Relaxed structures: KYO2

In KYO2 at 10 GPa, every K atom was replaced by Na, Rb or Cs. Each began in the structure of KYO2, and the atoms and the lattice relaxed at 10 GPa within its symmetry.

KYO2 (P63/mmc), at 10 GPa, relaxed in PBEsol (VASP):
{"group": "P6_3/mmc", "cell": {"a": 3.344, "c": 11.833}, "sites": [["K", "2c", "1/3", "2/3", 0.25], ["O", "4f", "1/3", "2/3", 0.597], ["Y", "2a", 0, 0, 0]]}

KYO2 (P63/mmc), at 10 GPa, relaxed in LDA (SIESTA):
{"group": "P6_3/mmc", "cell": {"a": 3.322, "c": 11.669}, "sites": [["K", "2c", "1/3", "2/3", 0.25], ["O", "4f", "1/3", "2/3", 0.598], ["Y", "2a", 0, 0, 0]]}

NaYO2 (P63/mmc), at 10 GPa, relaxed in PBEsol (VASP):
{"group": "P6_3/mmc", "cell": {"a": 3.296, "c": 10.722}, "sites": [["Na", "2c", "1/3", "2/3", 0.25], ["O", "4f", "1/3", "2/3", 0.6089], ["Y", "2a", 0, 0, 0]]}

NaYO2 (P63/mmc), at 10 GPa, relaxed in r2SCAN (VASP):
{"group": "P6_3/mmc", "cell": {"a": 3.31, "c": 10.743}, "sites": [["Na", "2c", "1/3", "2/3", 0.25], ["O", "4f", "1/3", "2/3", 0.6096], ["Y", "2a", 0, 0, 0]]}

NaYO2 (P63/mmc), at 10 GPa, relaxed in LDA (SIESTA):
{"group": "P6_3/mmc", "cell": {"a": 3.273, "c": 10.576}, "sites": [["Na", "2c", "1/3", "2/3", 0.25], ["O", "4f", "1/3", "2/3", 0.61], ["Y", "2a", 0, 0, 0]]}

RbYO2 (P63/mmc), at 10 GPa, relaxed in PBEsol (VASP):
{"group": "P6_3/mmc", "cell": {"a": 3.367, "c": 12.389}, "sites": [["O", "4f", "1/3", "2/3", 0.5917], ["Rb", "2c", "1/3", "2/3", 0.25], ["Y", "2a", 0, 0, 0]]}

RbYO2 (P63/mmc), at 10 GPa, relaxed in r2SCAN (VASP):
{"group": "P6_3/mmc", "cell": {"a": 3.388, "c": 12.515}, "sites": [["O", "4f", "1/3", "2/3", 0.5913], ["Rb", "2c", "1/3", "2/3", 0.25], ["Y", "2a", 0, 0, 0]]}

RbYO2 (P63/mmc), at 10 GPa, relaxed in LDA (SIESTA):
{"group": "P6_3/mmc", "cell": {"a": 3.344, "c": 12.238}, "sites": [["O", "4f", "1/3", "2/3", 0.5924], ["Rb", "2c", "1/3", "2/3", 0.25], ["Y", "2a", 0, 0, 0]]}

CsYO2 (P63/mmc), at 10 GPa, relaxed in PBEsol (VASP):
{"group": "P6_3/mmc", "cell": {"a": 3.412, "c": 12.987}, "sites": [["Cs", "2c", "1/3", "2/3", 0.25], ["O", "4f", "1/3", "2/3", 0.5857], ["Y", "2a", 0, 0, 0]]}

CsYO2 (P63/mmc), at 10 GPa, relaxed in r2SCAN (VASP):
{"group": "P6_3/mmc", "cell": {"a": 3.443, "c": 13.135}, "sites": [["Cs", "2c", "1/3", "2/3", 0.25], ["O", "4f", "1/3", "2/3", 0.585], ["Y", "2a", 0, 0, 0]]}

CsYO2 (P63/mmc), at 10 GPa, relaxed in LDA (SIESTA):
{"group": "P6_3/mmc", "cell": {"a": 3.388, "c": 12.84}, "sites": [["Cs", "2c", "1/3", "2/3", 0.25], ["O", "4f", "1/3", "2/3", 0.5863], ["Y", "2a", 0, 0, 0]]}
